Relaxed crystal structures

Mn3Co2Ge5 (Pmmm), relaxed in r2SCAN:
{"group": "Pmmm", "cell": {"a": 2.899, "b": 2.956, "c": 16.734}, "sites": [["Mn", "1a", 0, 0, 0], ["Mn", "2r", 0, 0.5, 0.3947], ["Co", "2q", 0, 0, 0.1754], ["Ge", "1d", 0.5, 0, 0.5], ["Ge", "2s", 0.5, 0, 0.2914], ["Ge", "2t", 0.5, 0.5, 0.1028]]}

Mn3Co2Ge5 (P212121), relaxed in r2SCAN:
{"group": "P2_12_12_1", "cell": {"a": 23.514, "b": 4.781, "c": 4.746}, "sites": [["Mn", "4a", 0.0285, 0.1416, 0.1461], ["Mn", "4a", 0.2279, 0.1354, 0.1273], ["Co", "4a", 0.4289, 0.1249, 0.1344], ["Mn", "4a", 0.6273, 0.1484, 0.1245], ["Co", "4a", 0.827, 0.1251, 0.1193], ["Ge", "4a", 0.1655, 0.8363, 0.8391], ["Ge", "4a", 0.3671, 0.8482, 0.8557], ["Ge", "4a", 0.5719, 0.8417, 0.8229], ["Ge", "4a", 0.7658, 0.845, 0.847], ["Ge", "4a", 0.9705, 0.8458, 0.8346]]}

Mn3Co2Ge5 (P3m1), relaxed in r2SCAN:
{"group": "P3m1", "cell": {"a": 4.042, "c": 33.517}, "sites": [["Mn", "1a", 0, 0, 0.0401], ["Mn", "1a", 0, 0, 0.1218], ["Mn", "1a", 0, 0, 0.2029], ["Mn", "1a", 0, 0, 0.2852], ["Mn", "1a", 0, 0, 0.9583], ["Mn", "1a", 0, 0, 0.8765], ["Mn", "1a", 0, 0, 0.7954], ["Mn", "1a", 0, 0, 0.7133], ["Mn", "1c", "2/3", "1/3", -0.0008], ["Co", "1b", "1/3", "2/3", 0.0687], ["Co", "1c", "2/3", "1/3", 0.1609], ["Co", "1b", "1/3", "2/3", 0.2444], ["Co", "1b", "1/3", "2/3", 0.9297], ["Co", "1c", "2/3", "1/3", 0.8375], ["Co", "1b", "1/3", "2/3", 0.7539], ["Ge", "1b", "1/3", "2/3", -0.0008], ["Ge", "1c", "2/3", "1/3", 0.0849], ["Ge", "1b", "1/3", "2/3", 0.1668], ["Ge", "1c", "2/3", "1/3", 0.2388], ["Ge", "1b", "1/3", "2/3", 0.3167], ["Ge", "1c", "2/3", "1/3", 0.9135], ["Ge", "1b", "1/3", "2/3", 0.8316], ["Ge", "1c", "2/3", "1/3", 0.7596], ["Ge", "1b", "1/3", "2/3", 0.6815], ["Ge", "1b", "1/3", "2/3", 0.3892], ["Ge", "1c", "2/3", "1/3", 0.4132], ["Ge", "1c", "2/3", "1/3", 0.4867], ["Ge", "1a", 0, 0, 0.511], ["Ge", "1a", 0, 0, 0.5847], ["Ge", "1b", "1/3", "2/3", 0.6089]]}

Mn3Co2Ge5 (C2), relaxed in r2SCAN:
{"group": "C2", "cell": {"a": 5.054, "b": 18.179, "c": 9.64, "beta": 105.08}, "sites": [["Mn", "2a", 0, 0, 0], ["Mn", "2a", 0, 0.2794, 0], ["Mn", "2b", 0, 0.5448, 0.5], ["Mn", "4c", 0.0962, 0.7383, 0.1752], ["Mn", "4c", 0.1036, 0.5431, 0.1733], ["Mn", "4c", 0.1396, 0.1394, 0.2692], ["Co", "2b", 0, 0.2387, 0.5], ["Co", "2b", 0, 0.7373, 0.5], ["Co", "4c", 0.1386, 0.8962, 0.7983], ["Co", "4c", 0.1438, 0.3761, 0.8044], ["Ge", "2a", 0, 0.4318, 0], ["Ge", "2a", 0, 0.8442, 0], ["Ge", "2b", 0, 0.0404, 0.5], ["Ge", "4c", 0.1569, 0.2783, 0.2844], ["Ge", "4c", 0.1762, 0.9945, 0.2652], ["Ge", "4c", 0.177, 0.4297, 0.3928], ["Ge", "4c", 0.1915, 0.6465, 0.3784], ["Ge", "4c", 0.195, 0.8393, 0.3996], ["Ge", "4c", 0.2468, 0.1407, 0.9998]]}

Mn3Co2Ge5 (P3m1), relaxed in r2SCAN:
{"group": "P3m1", "cell": {"a": 4.042, "c": 56.978}, "sites": [["Mn", "1a", 0, 0, 0.0255], ["Mn", "1a", 0, 0, 0.0731], ["Mn", "1a", 0, 0, 0.1207], ["Mn", "1a", 0, 0, 0.1682], ["Mn", "1a", 0, 0, 0.216], ["Mn", "1a", 0, 0, 0.264], ["Mn", "1a", 0, 0, 0.9731], ["Mn", "1a", 0, 0, 0.9249], ["Mn", "1a", 0, 0, 0.8771], ["Mn", "1a", 0, 0, 0.8297], ["Mn", "1a", 0, 0, 0.7822], ["Mn", "1a", 0, 0, 0.7343], ["Mn", "1c", "2/3", "1/3", 0.9897], ["Mn", "1c", "2/3", "1/3", 0.3033], ["Mn", "1c", "2/3", "1/3", 0.6947], ["Co", "1b", "1/3", "2/3", 0.0476], ["Co", "1c", "2/3", "1/3", 0.0985], ["Co", "1b", "1/3", "2/3", 0.1465], ["Co", "1c", "2/3", "1/3", 0.1938], ["Co", "1b", "1/3", "2/3", 0.2416], ["Co", "1b", "1/3", "2/3", 0.9605], ["Co", "1c", "2/3", "1/3", 0.9024], ["Co", "1b", "1/3", "2/3", 0.8547], ["Co", "1c", "2/3", "1/3", 0.8072], ["Co", "1b", "1/3", "2/3", 0.7571], ["Ge", "1b", "1/3", "2/3", 0.004], ["Ge", "1c", "2/3", "1/3", 0.0522], ["Ge", "1b", "1/3", "2/3", 0.0954], ["Ge", "1c", "2/3", "1/3", 0.1429], ["Ge", "1b", "1/3", "2/3", 0.1905], ["Ge", "1c", "2/3", "1/3", 0.2373], ["Ge", "1b", "1/3", "2/3", 0.2849], ["Ge", "1c", "2/3", "1/3", 0.9455], ["Ge", "1b", "1/3", "2/3", 0.8984], ["Ge", "1c", "2/3", "1/3", 0.8523], ["Ge", "1b", "1/3", "2/3", 0.8049], ["Ge", "1c", "2/3", "1/3", 0.761], ["Ge", "1b", "1/3", "2/3", 0.7138], ["Ge", "1c", "2/3", "1/3", 0.3475], ["Ge", "1a", 0, 0, 0.3621], ["Ge", "1a", 0, 0, 0.4054], ["Ge", "1b", "1/3", "2/3", 0.4196], ["Ge", "1b", "1/3", "2/3", 0.4629], ["Ge", "1c", "2/3", "1/3", 0.4772], ["Ge", "1c", "2/3", "1/3", 0.5204], ["Ge", "1a", 0, 0, 0.5347], ["Ge", "1a", 0, 0, 0.5779], ["Ge", "1b", "1/3", "2/3", 0.5922], ["Ge", "1b", "1/3", "2/3", 0.6355], ["Ge", "1c", "2/3", "1/3", 0.6503]]}

MnCoGe (P63mc), relaxed in r2SCAN:
{"group": "P6_3mc", "cell": {"a": 4.061, "c": 5.39}, "sites": [["Mn", "2a", 0, 0, 0], ["Co", "2b", "1/3", "2/3", 0.7689], ["Ge", "2b", "1/3", "2/3", 0.2361]]}

Mn3Co2Ge5 (P21/m), relaxed in r2SCAN:
{"group": "P2_1/m", "cell": {"a": 24.203, "b": 3.858, "c": 6.915, "beta": 98.13}, "sites": [["Mn", "2e", 0.0028, 0.25, 0.6954], ["Mn", "2e", 0.119, 0.75, 0.2544], ["Mn", "2e", 0.1256, 0.25, 0.8545], ["Mn", "2e", 0.2519, 0.25, 0.7873], ["Mn", "2e", 0.2419, 0.75, 0.4229], ["Mn", "2e", 0.2916, 0.25, 0.1711], ["Co", "2e", 0.0402, 0.25, 0.0763], ["Co", "2e", 0.0845, 0.75, 0.6006], ["Co", "2e", 0.1619, 0.25, 0.5103], ["Co", "2e", 0.2228, 0.75, 0.049], ["Ge", "2e", 0.0661, 0.25, 0.4152], ["Ge", "2e", 0.0561, 0.75, 0.9091], ["Ge", "2e", 0.1879, 0.25, 0.1985], ["Ge", "2e", 0.1813, 0.75, 0.7034], ["Ge", "2e", 0.3125, 0.25, 0.5378], ["Ge", "2e", 0.3103, 0.75, 0.9188], ["Ge", "2e", 0.4137, 0.25, 0.5453], ["Ge", "2e", 0.4115, 0.75, 0.0299], ["Ge", "2e", 0.4445, 0.25, 0.2241], ["Ge", "2e", 0.4529, 0.75, 0.7269]]}

Mn3Co2Ge5 (P3m1), relaxed in r2SCAN:
{"group": "P3m1", "cell": {"a": 4.031, "c": 46.207}, "sites": [["Mn", "1a", 0, 0, 0.0253], ["Mn", "1a", 0, 0, 0.0846], ["Mn", "1a", 0, 0, 0.1436], ["Mn", "1a", 0, 0, 0.2025], ["Mn", "1a", 0, 0, 0.2612], ["Mn", "1b", "1/3", "2/3", 0.3383], ["Mn", "1b", "1/3", "2/3", 0.397], ["Mn", "1b", "1/3", "2/3", 0.456], ["Mn", "1b", "1/3", "2/3", 0.5153], ["Mn", "1b", "1/3", "2/3", 0.2822], ["Mn", "1a", 0, 0, 0.5638], ["Mn", "1c", "2/3", "1/3", 0.9761], ["Co", "1b", "1/3", "2/3", 0.0527], ["Co", "1c", "2/3", "1/3", 0.1126], ["Co", "1b", "1/3", "2/3", 0.1745], ["Co", "1c", "2/3", "1/3", 0.2474], ["Co", "1a", 0, 0, 0.3162], ["Co", "1c", "2/3", "1/3", 0.3539], ["Co", "1a", 0, 0, 0.4259], ["Co", "1c", "2/3", "1/3", 0.4873], ["Ge", "1b", "1/3", "2/3", -0.0005], ["Ge", "1c", "2/3", "1/3", 0.0585], ["Ge", "1b", "1/3", "2/3", 0.1165], ["Ge", "1c", "2/3", "1/3", 0.1698], ["Ge", "1b", "1/3", "2/3", 0.228], ["Ge", "1c", "2/3", "1/3", 0.3021], ["Ge", "1a", 0, 0, 0.3703], ["Ge", "1c", "2/3", "1/3", 0.4298], ["Ge", "1a", 0, 0, 0.482], ["Ge", "1c", "2/3", "1/3", 0.5405], ["Ge", "1a", 0, 0, 0.6184], ["Ge", "1b", "1/3", "2/3", 0.6365], ["Ge", "1b", "1/3", "2/3", 0.6899], ["Ge", "1c", "2/3", "1/3", 0.7076], ["Ge", "1c", "2/3", "1/3", 0.7609], ["Ge", "1a", 0, 0, 0.7786], ["Ge", "1a", 0, 0, 0.8319], ["Ge", "1b", "1/3", "2/3", 0.8497], ["Ge", "1b", "1/3", "2/3", 0.903], ["Ge", "1c", "2/3", "1/3", 0.9214]]}

Mn3Co2Ge5 (P6/mmm), relaxed in r2SCAN:
{"group": "P6/mmm", "cell": {"a": 5.018, "c": 19.925}, "sites": [["Mn", "3f", 0.5, 0, 0], ["Mn", "6i", 0.5, 0, 0.397], ["Co", "6i", 0.5, 0, 0.1983], ["Ge", "1a", 0, 0, 0], ["Ge", "2e", 0, 0, 0.1982], ["Ge", "2e", 0, 0, 0.3967], ["Ge", "4h", "1/3", "2/3", 0.1031], ["Ge", "4h", "1/3", "2/3", 0.2937], ["Ge", "2d", "1/3", "2/3", 0.5]]}

Mn3Co2Ge5 (Cmmm), relaxed in r2SCAN:
{"group": "Cmmm", "cell": {"a": 5.073, "b": 8.498, "c": 20.429}, "sites": [["Mn", "2b", 0.5, 0, 0], ["Co", "4e", 0.25, 0.25, 0], ["Co", "4l", 0, 0.5, 0.1999], ["Co", "4l", 0, 0.5, 0.3993], ["Mn", "8m", 0.25, 0.25, 0.1979], ["Mn", "8m", 0.25, 0.25, 0.3996], ["Ge", "2a", 0, 0, 0], ["Ge", "4k", 0, 0, 0.1986], ["Ge", "4k", 0, 0, 0.3993], ["Ge", "8n", 0, 0.3307, 0.0975], ["Ge", "8n", 0, 0.3282, 0.2991], ["Ge", "4j", 0, 0.3305, 0.5]]}

Mn3Co2Ge5 (P2/m), relaxed in r2SCAN:
{"group": "P2/m", "cell": {"a": 8.77, "b": 8.029, "c": 13.578, "beta": 108.4}, "sites": [["Mn", "4o", 0.1982, 0.2572, 0.896], ["Mn", "4o", 0.5997, 0.2409, 0.6994], ["Mn", "4o", 0.298, 0.2548, 0.1015], ["Mn", "4o", 0.1049, 0.2413, 0.6942], ["Mn", "2l", 0.5, 0.265, 0.5], ["Co", "2k", 0, 0.2537, 0.5], ["Co", "2j", 0.5, 0.2386, 0], ["Co", "4o", 0.1047, 0.2555, 0.2155], ["Co", "4o", 0.3065, 0.2467, 0.6003], ["Ge", "2i", 0, 0.3342, 0], ["Ge", "4o", 0.401, 0.1609, 0.7992], ["Ge", "4o", 0.802, 0.2528, 0.5958], ["Ge", "2m", 0.2429, 0, 0.1972], ["Ge", "2m", 0.6773, 0, 0.0014], ["Ge", "2m", 0.0511, 0, 0.8008], ["Ge", "2m", 0.4642, 0, 0.5903], ["Ge", "2m", 0.8638, 0, 0.4159], ["Ge", "2n", 0.2629, 0.5, 0.209], ["Ge", "2n", 0.6461, 0.5, 0], ["Ge", "2n", 0.0561, 0.5, 0.7865], ["Ge", "2n", 0.4609, 0.5, 0.6106], ["Ge", "2n", 0.8595, 0.5, 0.4038]]}

Mn3Co2Ge5 (C2/m), relaxed in r2SCAN:
{"group": "C2/m", "cell": {"a": 11.829, "b": 19.983, "c": 5.065, "beta": 105.61}, "sites": [["Mn", "2a", 0, 0, 0], ["Mn", "2c", 0, 0, 0.5], ["Mn", "4i", 0.2123, 0, 0.357], ["Mn", "8j", 0.204, 0.1999, 0.347], ["Mn", "8j", 0.2026, 0.4005, 0.3478], ["Co", "4g", 0, 0.2033, 0], ["Co", "4g", 0, 0.3987, 0], ["Co", "4h", 0, 0.2052, 0.5], ["Co", "4h", 0, 0.4035, 0.5], ["Ge", "4i", 0.1942, 0, 0.8579], ["Ge", "8j", 0.185, 0.2014, 0.8424], ["Ge", "8j", 0.1834, 0.3986, 0.8445], ["Ge", "4i", 0.4444, 0, 0.7201], ["Ge", "8j", 0.4364, 0.1974, 0.6982], ["Ge", "8j", 0.4342, 0.3961, 0.697]]}

Mn3Co2Ge5 (P21/m), relaxed in r2SCAN:
{"group": "P2_1/m", "cell": {"a": 47.769, "b": 3.839, "c": 6.987, "beta": 87.73}, "sites": [["Mn", "2e", 0.0022, 0.25, 0.6932], ["Mn", "2e", 0.0591, 0.75, 0.1775], ["Mn", "2e", 0.0634, 0.25, 0.789], ["Mn", "2e", 0.1201, 0.75, 0.2746], ["Mn", "2e", 0.1247, 0.25, 0.6618], ["Mn", "2e", 0.1804, 0.75, 0.1427], ["Mn", "2e", 0.1871, 0.25, 0.7544], ["Mn", "2e", 0.2427, 0.75, 0.2451], ["Mn", "2e", 0.2501, 0.25, 0.5705], ["Mn", "2e", 0.2636, 0.25, 0.9472], ["Mn", "2e", 0.2992, 0.75, 0.4468], ["Mn", "2e", 0.3118, 0.75, 0.0424], ["Co", "2e", 0.02, 0.25, 0.0523], ["Co", "2e", 0.0413, 0.75, 0.5467], ["Co", "2e", 0.0813, 0.25, 0.4199], ["Co", "2e", 0.1027, 0.75, 0.9139], ["Co", "2e", 0.1426, 0.25, 0.0199], ["Co", "2e", 0.1648, 0.75, 0.5138], ["Co", "2e", 0.2037, 0.25, 0.3863], ["Co", "2e", 0.2295, 0.75, 0.8792], ["Ge", "2e", 0.0331, 0.25, 0.3723], ["Ge", "2e", 0.0282, 0.75, 0.8735], ["Ge", "2e", 0.0944, 0.25, 0.0926], ["Ge", "2e", 0.0894, 0.75, 0.595], ["Ge", "2e", 0.1553, 0.25, 0.3417], ["Ge", "2e", 0.151, 0.75, 0.8379], ["Ge", "2e", 0.2149, 0.25, 0.0626], ["Ge", "2e", 0.2131, 0.75, 0.5629], ["Ge", "2e", 0.2844, 0.25, 0.2579], ["Ge", "2e", 0.2778, 0.75, 0.7576], ["Ge", "2e", 0.3506, 0.25, 0.9747], ["Ge", "2e", 0.3509, 0.75, 0.4599], ["Ge", "2e", 0.3714, 0.25, 0.2916], ["Ge", "2e", 0.3691, 0.75, 0.7855], ["Ge", "2e", 0.4223, 0.25, 0.2791], ["Ge", "2e", 0.4212, 0.75, 0.7803], ["Ge", "2e", 0.4395, 0.25, 0.6035], ["Ge", "2e", 0.4397, 0.75, 0.1015], ["Ge", "2e", 0.4911, 0.25, 0.5895], ["Ge", "2e", 0.491, 0.75, 0.0876]]}

Mn3Co2Ge5 (P-3m1), relaxed in r2SCAN:
{"group": "P-3m1", "cell": {"a": 4.049, "c": 10.511}, "sites": [["Mn", "1a", 0, 0, 0], ["Mn", "2c", 0, 0, 0.2556], ["Co", "2d", "1/3", "2/3", 0.1405], ["Ge", "1b", 0, 0, 0.5], ["Ge", "2d", "1/3", "2/3", 0.3678], ["Ge", "2d", "1/3", "2/3", 0.8848]]}
